Relaxed surfaces of Ge3Ru8Al4Si3 (P4mm)

Miller indices refer to the conventional cell with roughly a = 3.0 Å, c = 28.2 Å. A slab's termination, or an adsorbate's site, needn't be the most stable one. Unless it was free, the lattice is the bulk crystal's, which may come from another functional.

A (001) slab (4 Al, 3 Ge, 8 Ru and 3 Si atoms), relaxed in r2SCAN with the first 12 atoms held:
18
Lattice="2.9643 0 0 0 2.9643 0 0 0 40.2324" pbc="T T F"
Ru 1.482 1.482 11.704
Si 0 0 13.1
Ru 1.482 1.482 14.493
Al 0 0 16.027
Ru 1.482 1.482 17.564
Ge 0 0 19.028
Ru 1.482 1.482 20.499
Al 0 0 22.03
Ru 1.482 1.482 23.642
Si 0 0 24.873
Si 0 0 27.224
Ru 1.482 1.482 28.452
Ge 0 0 7.256
Ru 1.482 1.482 8.631
Al 0 0 10.171
Al 0 0 30.075
Ru 1.482 1.482 31.595
Ge 0 0 33.01
